Relaxed point defects in SrGaAlTe4 (I222)

Each is one defect in a periodic cell, named by the atoms that it adds and removes. Nearby atoms may have rearranged, and its site needn't be the most stable one. Unless it was free, the lattice is the bulk crystal's, which may come from another functional.

One Te vacancy (Al8Ga8Sr8Te31, charge +2), loosely relaxed in r2SCAN+rVV10:
55
Lattice="0 0 -13.3762 -8.2583 8.3136 -6.6881 8.2583 8.3136 -6.6881" pbc="T T T"
Te -1.416 11.001 -21.731
Te 1.483 13.877 -21.732
Ga 4.144 8.327 -20.055
Al 0.03 12.442 -20.072
Ga -4.12 8.303 -20.029
Sr 0.033 8.334 -20.004
Sr 0.029 16.533 -20.04
Te -5.607 6.885 -18.387
Te 2.726 6.871 -18.365
Te -2.699 9.761 -18.362
Te 5.646 9.75 -18.402
Te 1.467 11.001 -18.4
Te -1.415 13.872 -18.399
Al -4.136 8.291 -16.76
Al 4.204 8.3 -16.727
Ga 0.03 12.438 -16.73
Sr 4.068 12.4 -16.699
Sr -3.987 12.48 -16.596
Te -1.521 2.642 -15.152
Te 5.603 6.829 -15.061
Te -5.515 9.705 -15.057
Te 2.728 9.708 -15.068
Te -2.613 6.862 -15.024
Te -1.387 10.983 -15.04
Te 1.47 13.873 -15.044
Te 1.399 5.502 -14.942
Al -0.876 4.799 -13.968
Sr -0.033 16.512 -13.503
Ga 4.133 8.229 -13.395
Sr 0.098 8.391 -13.357
Al 0.026 12.446 -13.371
Ga -4.09 8.307 -13.314
Te 5.568 9.701 -11.756
Te -1.561 5.74 -11.675
Te 2.698 6.778 -11.699
Te -5.55 6.853 -11.691
Te 1.462 11.014 -11.7
Te -1.421 13.883 -11.724
Te -2.656 9.732 -11.649
Al 4.121 8.288 -10.066
Sr 4.1 12.408 -10.131
Al -4.12 8.286 -10.001
Sr -4.076 12.44 -10.045
Ga 0.014 12.456 -10.027
Ga -0.38 4.749 -9.649
Te -1.342 2.707 -8.434
Te 5.571 6.869 -8.372
Te 2.698 9.724 -8.384
Te 1.55 5.632 -8.252
Te -2.675 6.817 -8.338
Te -5.555 9.732 -8.316
Al 0.06 4.102 -6.644
Te 1.486 2.651 -5.008
Te -1.412 5.561 -5.041
Ga 0.041 4.106 -3.39

One Te vacancy (Al8Ga8Sr8Te31, charge -2), relaxed in r2SCAN+rVV10:
55
Lattice="0 0 -13.3762 -8.2583 8.3136 -6.6881 8.2583 8.3136 -6.6881" pbc="T T T"
Te -1.462 11.051 -21.735
Te 1.401 13.931 -21.734
Ga -4.174 8.342 -20.085
Al -0.025 12.491 -20.055
Sr -0.016 8.32 -20.025
Ga 4.075 8.323 -20.029
Te -5.661 6.971 -18.384
Te 5.581 9.739 -18.392
Te -2.798 9.86 -18.397
Te 1.452 11.069 -18.406
Te -1.467 13.907 -18.378
Te 2.665 6.919 -18.312
Ga -0.046 4.137 -16.673
Sr 4.063 4.182 -16.711
Al 4.149 8.336 -16.679
Al -4.155 8.359 -16.729
Ga 0.001 12.477 -16.718
Te -1.606 2.684 -15.18
Te -2.73 6.883 -15.082
Te 5.593 6.852 -15.054
Te -5.616 9.782 -15.071
Te 2.685 9.772 -15.041
Te -1.432 11.016 -15.05
Te 1.456 13.908 -15.038
Te 1.416 5.417 -14.923
Ga -4.154 8.336 -13.401
Ga 4.146 8.313 -13.376
Al -0.004 12.47 -13.388
Sr -0.016 8.119 -13.335
Al 0.131 3.628 -13.145
Te -1.309 5.458 -11.689
Te -5.56 6.876 -11.718
Te 2.704 6.85 -11.69
Te -2.691 9.755 -11.722
Te 5.545 9.775 -11.682
Te 1.41 11.023 -11.705
Te -1.46 13.912 -11.743
Ga 0.621 3.861 -10.34
Sr 4.093 12.492 -10.062
Sr -3.936 4.151 -10.035
Al -4.143 8.332 -10.043
Al 4.109 8.331 -10.027
Ga -0.029 12.488 -10.049
Sr 3.999 4.226 -9.854
Te -1.256 2.692 -8.469
Te -2.688 6.918 -8.361
Te -5.609 9.786 -8.393
Te 2.655 9.766 -8.365
Te 5.538 6.888 -8.337
Te 1.46 5.787 -8.224
Al 0.024 4.209 -6.78
Sr -0.046 0.063 -6.685
Te 1.408 2.757 -5.031
Te -1.454 5.578 -5.042
Sr -0.051 0.125 -0.143

One Te vacancy (Al8Ga8Sr8Te31, charge +1, atomic moments summing to 0.5 μB), relaxed in r2SCAN+rVV10:
55
Lattice="0 0 -13.3762 -8.2583 8.3136 -6.6881 8.2583 8.3136 -6.6881" pbc="T T T"
Te -1.406 10.991 -21.726
Te 1.485 13.871 -21.722
Al 0.033 12.437 -20.061
Sr 0.043 8.304 -19.982
Ga 4.147 8.321 -20.036
Ga -4.16 8.353 -20.04
Sr 0.028 16.549 -20.048
Te -5.636 6.909 -18.379
Te 5.662 9.734 -18.392
Te -2.727 9.814 -18.37
Te 1.473 10.998 -18.385
Te -1.41 13.874 -18.388
Te 2.739 6.87 -18.337
Al -4.162 8.335 -16.78
Al 4.216 8.298 -16.706
Ga 0.033 12.438 -16.721
Sr 4.143 12.384 -16.689
Sr -4.031 12.486 -16.583
Te -1.516 2.626 -15.179
Te -2.609 6.879 -15.119
Te 2.732 9.711 -15.057
Te 1.435 5.485 -14.965
Te 5.599 6.813 -15.04
Te -5.527 9.726 -15.049
Te -1.393 10.996 -15.03
Te 1.484 13.867 -15.045
Al -0.877 4.812 -14.035
Sr -0.018 16.522 -13.511
Ga 4.131 8.229 -13.378
Ga -4.07 8.28 -13.353
Sr 0.078 8.355 -13.361
Al 0.037 12.445 -13.368
Te -1.562 5.715 -11.783
Te -5.523 6.827 -11.709
Te 2.687 6.788 -11.683
Te -2.648 9.712 -11.658
Te 5.564 9.694 -11.737
Te 1.468 11.007 -11.699
Te -1.412 13.877 -11.718
Sr 4.111 12.429 -10.14
Al -4.09 8.246 -10.012
Al 4.117 8.289 -10.048
Sr -4.08 12.425 -10.047
Ga 0.024 12.447 -10.021
Ga -0.639 5.021 -9.466
Te -1.287 2.657 -8.442
Te 5.57 6.864 -8.359
Te -5.586 9.732 -8.402
Te 2.704 9.729 -8.364
Te -2.668 6.787 -8.286
Te 1.56 5.63 -8.22
Al 0.084 4.056 -6.673
Te -1.396 5.527 -5.056
Te 1.511 2.625 -5.011
Ga 0.065 4.084 -3.408

One Te vacancy (Al8Ga8Sr8Te31, charge -1, atomic moments summing to 0.5 μB), relaxed in r2SCAN+rVV10:
55
Lattice="0 0 -13.3762 -8.2583 8.3136 -6.6881 8.2583 8.3136 -6.6881" pbc="T T T"
Te -1.45 11.036 -21.734
Te 1.419 13.918 -21.727
Ga -4.164 8.333 -20.065
Al -0.014 12.477 -20.056
Ga 4.109 8.31 -20.044
Te -5.653 6.954 -18.376
Te 5.601 9.724 -18.385
Te -2.776 9.847 -18.398
Te 1.448 11.044 -18.401
Te -1.457 13.903 -18.385
Te 2.675 6.891 -18.349
Ga -0.016 4.138 -16.673
Sr 4.087 4.16 -16.707
Al 4.141 8.319 -16.695
Al -4.149 8.358 -16.729
Ga 0.003 12.467 -16.723
Te -1.521 2.713 -15.059
Te -2.715 6.894 -15.088
Te -5.604 9.783 -15.07
Te 5.577 6.854 -15.049
Te 2.691 9.764 -15.047
Te -1.434 11.016 -15.046
Te 1.46 13.89 -15.039
Te 1.415 5.455 -14.895
Ga -4.146 8.325 -13.393
Ga 4.14 8.316 -13.375
Al 0.002 12.457 -13.378
Sr -0.018 8.214 -13.343
Al -0.026 3.95 -13.144
Te -1.426 5.619 -11.656
Te -5.577 6.882 -11.714
Te 2.703 6.861 -11.693
Te -2.71 9.759 -11.703
Te 5.561 9.771 -11.681
Te 1.434 11.022 -11.702
Te -1.449 13.902 -11.73
Ga 0.478 3.888 -10.399
Sr -4 4.14 -10.031
Al -4.15 8.318 -10.029
Al 4.121 8.326 -10.03
Ga -0.011 12.474 -10.038
Sr 4.054 4.206 -9.888
Te -1.276 2.698 -8.499
Te 5.552 6.869 -8.354
Te -5.609 9.768 -8.366
Te 2.68 9.758 -8.357
Te 1.443 5.693 -8.334
Te -2.707 6.896 -8.341
Al 0.029 4.175 -6.784
Sr 8.214 8.328 -6.827
Sr -0.035 0.049 -6.706
Sr -0.005 8.298 -6.683
Te 1.423 2.748 -5.023
Te -1.43 5.561 -5.04
Sr -4.144 4.173 -3.356

One Sr vacancy (Al8Ga8Sr7Te32, charge -2), relaxed in r2SCAN+rVV10:
55
Lattice="0 0 -13.3762 -8.2583 8.3136 -6.6881 8.2583 8.3136 -6.6881" pbc="T T T"
Te -1.427 11.011 -21.734
Te 1.43 13.898 -21.737
Al 0.004 12.456 -20.073
Te -5.585 6.867 -18.381
Te 2.707 6.883 -18.403
Te -2.695 9.742 -18.396
Te 5.596 9.76 -18.376
Te 1.437 11.007 -18.418
Te -1.42 13.896 -18.407
Al -4.126 8.273 -16.751
Al 4.134 8.353 -16.753
Ga -0.038 4.164 -16.708
Sr 4.12 12.45 -16.731
Ga 0.053 12.472 -16.71
Te -1.448 2.706 -15.077
Te 5.563 6.892 -15.067
Te -5.557 9.733 -15.07
Te 2.67 9.741 -15.057
Te -1.423 11.045 -15.053
Te 1.459 13.924 -15.067
Te 1.438 5.576 -15.038
Te -2.667 6.883 -15.048
Al 0.002 4.081 -13.383
Sr -8.255 8.309 -13.384
Ga -4.117 8.316 -13.383
Sr 0.005 8.309 -13.385
Ga 4.123 8.314 -13.385
Al 0.003 12.542 -13.387
Te 1.453 2.704 -11.692
Te -1.43 5.579 -11.729
Te -5.555 6.891 -11.703
Te 2.673 6.883 -11.718
Te -2.66 9.739 -11.711
Te 5.565 9.731 -11.699
Te 1.434 11.046 -11.725
Te -1.45 13.92 -11.703
Ga 0.048 4.167 -10.062
Ga -0.036 12.473 -10.064
Sr 4.121 4.167 -10.037
Al 4.135 8.271 -10.016
Al -4.125 8.351 -10.016
Sr -4.114 12.449 -10.039
Te -1.417 2.73 -8.371
Te -2.701 6.883 -8.364
Te 5.592 6.864 -8.386
Te 2.703 9.739 -8.375
Te -5.588 9.759 -8.396
Te 1.442 5.618 -8.346
Al 0.003 4.17 -6.696
Ga -4.206 8.318 -6.696
Sr 0.003 8.309 -6.699
Ga 4.212 8.316 -6.697
Te 1.426 2.73 -5.023
Te -1.431 5.62 -5.046
Sr -4.114 4.169 -3.358

One Ga vacancy (Al8Ga7Sr8Te32, charge -3), relaxed in r2SCAN+rVV10:
55
Lattice="0 0 -13.3762 -8.2583 8.3136 -6.6881 8.2583 8.3136 -6.6881" pbc="T T T"
Ga -0.013 12.492 -23.374
Te -1.479 11.068 -21.711
Te 1.425 13.898 -21.671
Al -0.017 12.463 -20.02
Te -5.545 6.747 -18.366
Te 2.665 6.896 -18.395
Te 5.595 9.732 -18.394
Te 1.431 11.007 -18.376
Te -1.433 13.933 -18.361
Te -2.671 9.882 -18.339
Al -4.121 8.314 -16.936
Sr -4.184 4.235 -16.73
Al 4.129 8.316 -16.733
Sr -4.075 12.384 -16.728
Ga 0.005 12.452 -16.688
Te -1.428 2.694 -15.069
Te 1.439 5.617 -15.08
Te -2.694 6.921 -15.087
Te 5.561 6.875 -15.054
Te -5.567 9.698 -15.104
Te 2.697 9.753 -15.055
Te -1.424 11.045 -14.976
Te 1.475 13.873 -15.023
Al 0.017 4.15 -13.422
Sr -8.212 8.31 -13.38
Ga -4.129 8.316 -13.378
Sr -0.047 8.311 -13.38
Ga 4.13 8.313 -13.377
Al 0.02 12.481 -13.327
Te -1.427 5.587 -11.777
Te 1.476 2.757 -11.729
Te -5.568 6.921 -11.668
Te 2.696 6.874 -11.7
Te -2.69 9.7 -11.652
Te 5.564 9.754 -11.699
Te 1.425 11.006 -11.657
Te -1.434 13.937 -11.693
Ga 0.009 4.183 -10.07
Sr -4.075 4.236 -10.026
Al 4.13 8.316 -10.021
Sr -4.183 12.383 -10.028
Al -4.137 8.313 -9.819
Te -1.428 2.696 -8.407
Te 1.432 5.628 -8.377
Te -2.717 6.75 -8.383
Te 5.594 6.896 -8.359
Te 2.664 9.733 -8.362
Te -5.585 9.878 -8.416
Al -0.019 4.169 -6.74
Sr -7.973 8.304 -6.68
Sr -0.286 8.304 -6.697
Ga 4.129 8.313 -6.69
Te 1.427 2.729 -5.097
Te -1.47 5.556 -5.04
Ga 0.003 4.135 -3.382

One Ga vacancy (Al8Ga7Sr8Te32, charge -2, atomic moments summing to 0.6 μB), relaxed in r2SCAN+rVV10:
55
Lattice="0 0 -13.3762 -8.2583 8.3136 -6.6881 8.2583 8.3136 -6.6881" pbc="T T T"
Ga 0.003 12.487 -23.389
Te -1.467 11.07 -21.73
Te 1.437 13.901 -21.684
Sr -8.029 8.303 -20.047
Al -0.017 12.473 -20.034
Te -5.483 6.748 -18.431
Te 2.661 6.9 -18.398
Te 5.596 9.732 -18.394
Te -2.763 9.871 -18.405
Te 1.407 10.998 -18.387
Te -1.439 13.938 -18.376
Al -4.138 8.304 -16.902
Sr -4.167 4.203 -16.72
Al 4.128 8.317 -16.732
Sr -4.099 12.428 -16.712
Ga -0.006 12.464 -16.706
Te -1.404 2.686 -15.059
Te 1.445 5.62 -15.066
Te -2.685 6.918 -15.088
Te 5.564 6.877 -15.055
Te -5.572 9.705 -15.1
Te 2.693 9.753 -15.056
Te -1.441 11.041 -15.009
Te 1.46 13.876 -15.039
Al 0.019 4.158 -13.408
Sr -8.222 8.31 -13.38
Ga -4.129 8.314 -13.378
Sr -0.037 8.311 -13.38
Ga 4.13 8.315 -13.378
Al 0.015 12.47 -13.348
Te -1.435 5.589 -11.762
Te 1.465 2.757 -11.71
Te -5.575 6.918 -11.667
Te 2.692 6.878 -11.7
Te -2.685 9.704 -11.655
Te 5.567 9.753 -11.698
Te 1.423 11.002 -11.678
Te -1.419 13.935 -11.704
Ga -0.007 4.175 -10.055
Sr -4.094 4.205 -10.037
Al 4.13 8.318 -10.022
Sr -4.157 12.427 -10.045
Al -4.122 8.303 -9.854
Te -1.427 2.692 -8.386
Te 1.416 5.623 -8.361
Te 5.596 6.899 -8.358
Te 2.662 9.732 -8.361
Te -2.776 6.751 -8.323
Te -5.496 9.87 -8.35
Al -0.016 4.156 -6.716
Sr -0.229 8.308 -6.703
Ga 4.129 8.315 -6.69
Te 1.448 2.726 -5.063
Te -1.458 5.56 -5.024
Ga 0.014 4.147 -3.365

One Al vacancy (Al7Ga8Sr8Te32, charge -3), relaxed in r2SCAN+rVV10:
55
Lattice="0 0 -13.3762 -8.2583 8.3136 -6.6881 8.2583 8.3136 -6.6881" pbc="T T T"
Te -1.443 11.039 -21.727
Te 1.445 13.905 -21.726
Al 0.002 12.473 -20.064
Te -5.584 6.883 -18.397
Te 2.672 6.882 -18.385
Te -2.655 9.749 -18.361
Te 5.528 9.762 -18.381
Te 1.444 11.038 -18.4
Te -1.441 13.906 -18.402
Sr 4.066 4.181 -16.711
Al -4.147 8.321 -16.727
Al 4.107 8.308 -16.711
Ga 0.002 12.471 -16.713
Ga -0.001 4.164 -16.526
Te -1.566 2.71 -15.116
Te 1.569 5.584 -15.084
Te -2.738 6.859 -15.055
Te 5.596 6.876 -15.077
Te 2.666 9.748 -15.055
Te -5.585 9.754 -15.064
Te -1.423 11.015 -15.04
Te 1.426 13.927 -15.038
Sr 0.001 0.281 -13.378
Sr 0.003 8.021 -13.378
Ga -4.157 8.336 -13.37
Ga 4.166 8.338 -13.385
Al 0.003 12.471 -13.377
Te -1.557 5.586 -11.674
Te -5.591 6.874 -11.679
Te 2.742 6.858 -11.7
Te -2.66 9.747 -11.697
Te 5.591 9.753 -11.684
Te 1.427 11.016 -11.712
Te -1.421 13.927 -11.718
Te 1.569 2.711 -11.638
Ga 0.003 4.162 -10.229
Sr 4.072 4.126 -10.041
Sr -4.059 4.181 -10.045
Al -4.099 8.303 -10.042
Al 4.15 8.319 -10.025
Ga 0.001 12.471 -10.04
Te -1.399 2.718 -8.384
Te 1.409 5.593 -8.373
Te -2.669 6.88 -8.364
Te 5.587 6.881 -8.356
Te 2.658 9.748 -8.392
Te -5.521 9.759 -8.377
Sr 0.002 0.047 -6.688
Al 0.002 4.155 -6.688
Ga -4.094 8.303 -6.684
Sr 0.001 8.259 -6.688
Ga 4.098 8.302 -6.694
Te 1.403 2.721 -4.99
Te -1.406 5.593 -5.008
Sr -4.069 4.127 -3.336

One Al vacancy (Al7Ga8Sr8Te32, charge -2, atomic moments summing to 0.6 μB), relaxed in r2SCAN+rVV10:
55
Lattice="0 0 -13.3762 -8.2583 8.3136 -6.6881 8.2583 8.3136 -6.6881" pbc="T T T"
Te -1.437 11.033 -21.732
Te 1.441 13.907 -21.728
Al 0.002 12.47 -20.064
Te -5.578 6.892 -18.408
Te 2.675 6.874 -18.376
Te -2.652 9.746 -18.37
Te 5.537 9.759 -18.375
Te 1.441 11.033 -18.396
Te -1.435 13.908 -18.401
Sr 4.093 4.172 -16.716
Al -4.142 8.326 -16.73
Al 4.115 8.308 -16.705
Ga 0.002 12.471 -16.712
Ga -0.004 4.158 -16.528
Te -1.573 2.74 -15.059
Te -2.73 6.866 -15.06
Te 5.603 6.883 -15.067
Te -5.587 9.764 -15.072
Te 1.558 5.555 -15.035
Te 2.677 9.743 -15.037
Te -1.419 11.009 -15.039
Te 1.423 13.934 -15.036
Sr 0.001 0.224 -13.377
Sr 0.004 8.072 -13.378
Ga -4.159 8.328 -13.378
Ga 4.168 8.328 -13.375
Al 0.002 12.472 -13.376
Te 1.575 2.737 -11.693
Te -1.551 5.551 -11.724
Te -5.596 6.881 -11.688
Te 2.734 6.864 -11.694
Te -2.667 9.738 -11.712
Te 5.593 9.763 -11.675
Te 1.421 11.008 -11.715
Te -1.419 13.933 -11.717
Ga 0.008 4.156 -10.227
Sr 4.104 4.14 -10.031
Sr -4.087 4.172 -10.04
Al -4.109 8.305 -10.047
Al 4.144 8.323 -10.02
Ga 0.002 12.47 -10.042
Te -1.391 2.718 -8.396
Te 1.405 5.592 -8.386
Te -2.671 6.869 -8.377
Te 2.654 9.746 -8.385
Te -5.533 9.758 -8.383
Te 5.582 6.888 -8.345
Sr 0.002 0.04 -6.689
Al 0.002 4.157 -6.688
Ga -4.094 8.312 -6.694
Sr 0.002 8.265 -6.689
Ga 4.099 8.312 -6.688
Te 1.395 2.72 -4.978
Te -1.402 5.591 -4.993
Sr -4.103 4.141 -3.349

One interstitial Te atom (Al8Ga8Sr8Te33, charge -2), relaxed in r2SCAN+rVV10:
57
Lattice="0 0 -13.3762 -8.2583 8.3136 -6.6881 8.2583 8.3136 -6.6881" pbc="T T T"
Te -1.531 11.172 -21.656
Te 1.45 13.925 -21.726
Al -0.008 12.535 -20.052
Sr -0.008 16.61 -20.08
Ga 4.217 8.344 -20.046
Te -5.631 6.846 -18.354
Te 2.705 6.901 -18.409
Te -2.697 9.718 -18.393
Te 1.424 11.048 -18.403
Te -1.451 13.951 -18.376
Te 5.655 9.736 -18.323
Sr -4.102 4.186 -16.717
Sr 4.103 4.186 -16.736
Al -4.152 8.297 -16.736
Al 4.152 8.301 -16.72
Sr -4.118 12.432 -16.742
Sr 4.115 12.431 -16.717
Ga -0.003 12.49 -16.727
Te -1.435 2.656 -15.091
Te 5.636 6.851 -15.11
Te -5.658 9.734 -15.142
Te 2.7 9.719 -15.062
Te 1.45 13.946 -15.076
Te 1.422 5.587 -15.033
Te -2.712 6.9 -15.042
Te -1.43 11.049 -15.049
Al -0.005 4.078 -13.409
Ga 4.203 8.282 -13.399
Ga -4.219 8.355 -13.411
Al 0.004 12.533 -13.398
Sr 0.006 16.608 -13.375
Sr -0.009 8.313 -13.175
Te -1.524 5.437 -11.801
Te -2.787 9.808 -11.761
Te 1.523 11.166 -11.789
Te 1.447 2.689 -11.72
Te -5.586 6.87 -11.702
Te 2.753 6.865 -11.729
Te 5.598 9.763 -11.695
Te -1.453 13.925 -11.725
Ga 0.001 4.164 -10.036
Al -4.139 8.329 -10.046
Te -0.001 8.299 -10.038
Al 4.14 8.332 -10.033
Ga -0.003 12.453 -10.036
Te -1.449 2.691 -8.356
Te 5.587 6.87 -8.381
Te -5.598 9.762 -8.385
Te 1.53 5.433 -8.271
Te -2.761 6.859 -8.346
Te 2.793 9.809 -8.315
Sr 0.007 8.316 -6.905
Al 0.009 4.075 -6.665
Ga -4.202 8.29 -6.682
Te 1.436 2.654 -4.981
Te -1.415 5.587 -5.043
Ga 0.002 4.146 -3.349

One interstitial Te atom (Al8Ga8Sr8Te33, charge -1, atomic moments summing to 0.6 μB), relaxed in r2SCAN+rVV10:
57
Lattice="0 0 -13.3762 -8.2583 8.3136 -6.6881 8.2583 8.3136 -6.6881" pbc="T T T"
Te -1.486 11.123 -21.728
Te 1.447 13.916 -21.726
Ga -4.228 8.304 -20.05
Al 0.011 12.487 -20.06
Sr -0.005 16.615 -20.069
Ga 4.245 8.341 -20.038
Te 2.719 6.9 -18.418
Te -2.708 9.72 -18.405
Te 1.428 11.018 -18.397
Te -1.448 13.909 -18.402
Te -5.639 6.863 -18.35
Te 5.661 9.738 -18.312
Sr -4.098 4.184 -16.711
Sr 4.095 4.188 -16.737
Al -4.15 8.303 -16.731
Al 4.146 8.305 -16.72
Sr -4.102 12.427 -16.736
Sr 4.103 12.43 -16.714
Ga -0.003 12.472 -16.73
Te -1.43 2.67 -15.091
Te 5.604 6.861 -15.075
Te -5.623 9.743 -15.103
Te 1.439 13.943 -15.087
Te 1.424 5.599 -15.036
Te -2.703 6.899 -15.045
Te 2.692 9.718 -15.05
Te -1.428 11.03 -15.046
Al 0.004 4.092 -13.416
Ga -4.203 8.321 -13.4
Ga 4.193 8.313 -13.391
Al -0.008 12.533 -13.414
Sr 0.002 16.613 -13.385
Sr -0.004 8.31 -13.208
Te -1.531 5.437 -11.806
Te 1.535 11.189 -11.807
Te 1.448 2.701 -11.719
Te 2.799 6.834 -11.728
Te -5.598 6.87 -11.701
Te -2.806 9.8 -11.74
Te 5.599 9.753 -11.691
Te -1.46 13.919 -11.724
Ga -0.023 4.141 -10.058
Ga 0.021 12.485 -10.064
Al -4.152 8.307 -10.027
Te 0.001 8.321 -10.018
Al 4.15 8.326 -10.014
Te -1.448 2.701 -8.352
Te 5.599 6.859 -8.377
Te -5.606 9.766 -8.389
Te 1.492 5.487 -8.34
Te -2.832 6.813 -8.301
Te 2.834 9.819 -8.287
Sr 0.001 8.303 -6.843
Al -0.011 4.128 -6.681
Te 1.441 2.705 -5.017
Te -1.425 5.603 -5.03
Ga 0.004 4.156 -3.351

One interstitial Sr atom (Al8Ga8Sr9Te32, charge +2), relaxed in r2SCAN+rVV10:
57
Lattice="0 0 -13.3762 -8.2583 8.3136 -6.6881 8.2583 8.3136 -6.6881" pbc="T T T"
Te 1.41 13.9 -21.764
Te -1.42 10.968 -21.706
Ga 4.094 8.334 -20.077
Al 0.017 12.46 -20.072
Te -1.424 13.954 -18.451
Te 2.696 6.821 -18.376
Te -5.602 6.871 -18.368
Te -2.669 9.695 -18.431
Te 5.555 9.732 -18.404
Te 1.397 11.019 -18.368
Ga -0.039 4.213 -16.718
Al -4.112 8.304 -16.741
Al 4.139 8.304 -16.719
Ga -0.031 12.521 -16.743
Sr 4.093 12.456 -16.733
Sr 4.094 4.143 -16.157
Te -1.464 2.704 -15.092
Te 2.65 9.74 -15.098
Te -5.566 9.781 -15.096
Te -1.506 11.06 -15.082
Te 1.357 5.64 -15.007
Te -2.705 6.873 -15.048
Te 5.579 6.911 -15.023
Te 1.404 13.914 -15.038
Al -0.082 4.143 -13.386
Ga -4.158 8.286 -13.388
Sr -0.061 8.333 -13.379
Ga 4.095 8.361 -13.387
Al -0.015 12.465 -13.383
Te 1.354 2.651 -11.753
Te 2.609 6.907 -11.751
Te -1.474 5.583 -11.694
Te -5.613 6.875 -11.724
Te 5.542 9.733 -11.672
Te -2.754 9.786 -11.679
Te 1.406 11.01 -11.729
Te -1.505 13.867 -11.685
Sr 4.098 4.139 -10.61
Ga -0.043 4.092 -10.059
Al 4.049 8.298 -10.052
Al -4.206 8.307 -10.031
Ga -0.021 12.409 -10.025
Sr 4.098 12.455 -10.04
Te -1.474 2.692 -8.356
Te 1.431 5.558 -8.396
Te 5.498 6.825 -8.394
Te -2.719 6.87 -8.405
Te 2.635 9.732 -8.372
Te -5.65 9.698 -8.342
Sr -0.004 0.017 -6.703
Al -0.055 4.144 -6.698
Sr 4.091 4.147 -6.699
Ga -4.16 8.255 -6.7
Sr -0.004 8.269 -6.696
Sr 8.199 8.268 -6.701
Te -1.475 5.599 -5.051
Te 1.433 2.742 -4.991

One interstitial Ga atom (Al8Ga9Sr8Te32, charge +3), relaxed in r2SCAN+rVV10:
57
Lattice="0 0 -13.3762 -8.2583 8.3136 -6.6881 8.2583 8.3136 -6.6881" pbc="T T T"
Te -1.42 11.033 -21.755
Te 1.438 13.928 -21.768
Al 0.028 12.476 -20.093
Sr 0.073 8.389 -20.012
Te -5.489 6.903 -18.417
Te 2.704 6.874 -18.352
Te -2.617 9.796 -18.426
Te 5.571 9.789 -18.432
Te 1.467 11.076 -18.396
Te -1.403 13.938 -18.436
Sr -4.031 12.546 -17.038
Al -3.895 8.234 -16.815
Al 4.134 8.378 -16.737
Ga 0.024 12.516 -16.732
Ga -0.116 4.445 -16.63
Sr 4.169 4.279 -16.434
Te -5.751 9.426 -15.193
Te 2.69 9.815 -15.075
Te -1.489 11.083 -15.112
Te -1.426 2.811 -15.048
Te 1.455 5.699 -15
Te -2.612 6.813 -15.02
Te 5.556 6.943 -15.049
Te 1.451 13.922 -15.01
Ga -4.255 8.017 -13.433
Sr 8.12 8.207 -13.383
Sr 0.03 8.413 -13.426
Ga 4.104 8.383 -13.38
Ga -5.246 11.3 -13.393
Al -0.044 12.487 -13.388
Al 0.036 4.202 -13.337
Te -3.091 10.041 -11.995
Te 1.505 2.682 -11.759
Te 2.666 6.929 -11.707
Te 5.546 9.803 -11.69
Te 1.376 11.026 -11.719
Te -1.509 13.905 -11.727
Te -1.267 5.647 -11.563
Te -5.659 6.844 -11.632
Al -4.272 8.453 -10.082
Ga -0.037 12.505 -10.066
Ga 0.127 4.009 -9.998
Sr -4.115 4.186 -10.043
Al 4.13 8.326 -10.026
Sr 4.055 12.428 -10.041
Te -2.633 7.073 -8.525
Te -1.491 2.669 -8.413
Te 5.556 6.864 -8.385
Te 2.662 9.729 -8.37
Te -5.611 9.832 -8.332
Te 1.759 5.18 -8.06
Ga 4.129 8.304 -6.699
Sr 8.22 8.28 -6.696
Ga -4.085 8.37 -6.742
Al -0.253 4.053 -6.633
Te -1.513 5.696 -5.087
Te 1.118 2.547 -4.894

One interstitial Ga atom (Al8Ga9Sr8Te32, charge +1), relaxed in r2SCAN+rVV10:
57
Lattice="0 0 -13.3762 -8.2583 8.3136 -6.6881 8.2583 8.3136 -6.6881" pbc="T T T"
Te -1.419 10.995 -21.733
Te 1.448 13.896 -21.743
Ga -4.126 8.359 -20.065
Al 0.021 12.457 -20.069
Sr -0.002 8.32 -19.871
Te -5.56 6.887 -18.413
Te 2.705 6.852 -18.382
Te -2.699 9.781 -18.372
Te 5.561 9.756 -18.409
Te 1.459 11.039 -18.386
Te -1.44 13.897 -18.423
Al -4.139 8.319 -16.722
Al 4.139 8.315 -16.729
Ga -0.001 12.48 -16.727
Te 1.468 5.593 -15.066
Te -2.706 6.851 -15.071
Te 2.696 9.78 -15.086
Te -1.462 11.042 -15.066
Te -1.441 2.741 -15.029
Te 5.558 6.883 -15.037
Te -5.558 9.762 -15.043
Te 1.439 13.899 -15.033
Sr 0.001 8.322 -13.581
Al 0.04 4.173 -13.388
Sr -8.252 8.308 -13.38
Ga -4.122 8.29 -13.385
Ga 4.123 8.361 -13.392
Al -0.02 12.459 -13.384
Te 1.45 2.723 -11.708
Te -1.416 5.628 -11.719
Te -5.565 6.863 -11.705
Te 2.67 6.894 -11.719
Te -2.651 9.715 -11.704
Te 5.573 9.757 -11.691
Te 1.418 10.997 -11.72
Te -1.446 13.897 -11.711
Ga -0.001 4.132 -10.039
Sr -4.13 4.159 -10.04
Sr 4.128 4.161 -10.04
Ga -0.009 8.114 -10.038
Al -4.143 8.307 -10.04
Al 4.144 8.31 -10.035
Sr -4.11 12.454 -10.033
Ga 0 12.469 -10.038
Sr 4.112 12.454 -10.043
Te -1.45 2.722 -8.368
Te 1.414 5.63 -8.36
Te -2.672 6.889 -8.356
Te 5.566 6.862 -8.374
Te 2.652 9.717 -8.372
Te -5.576 9.755 -8.391
Al -0.04 4.174 -6.69
Ga 4.123 8.289 -6.694
Sr 8.251 8.307 -6.698
Te 1.441 2.745 -5.048
Te -1.466 5.593 -5.01
Ga 0 4.153 -3.35
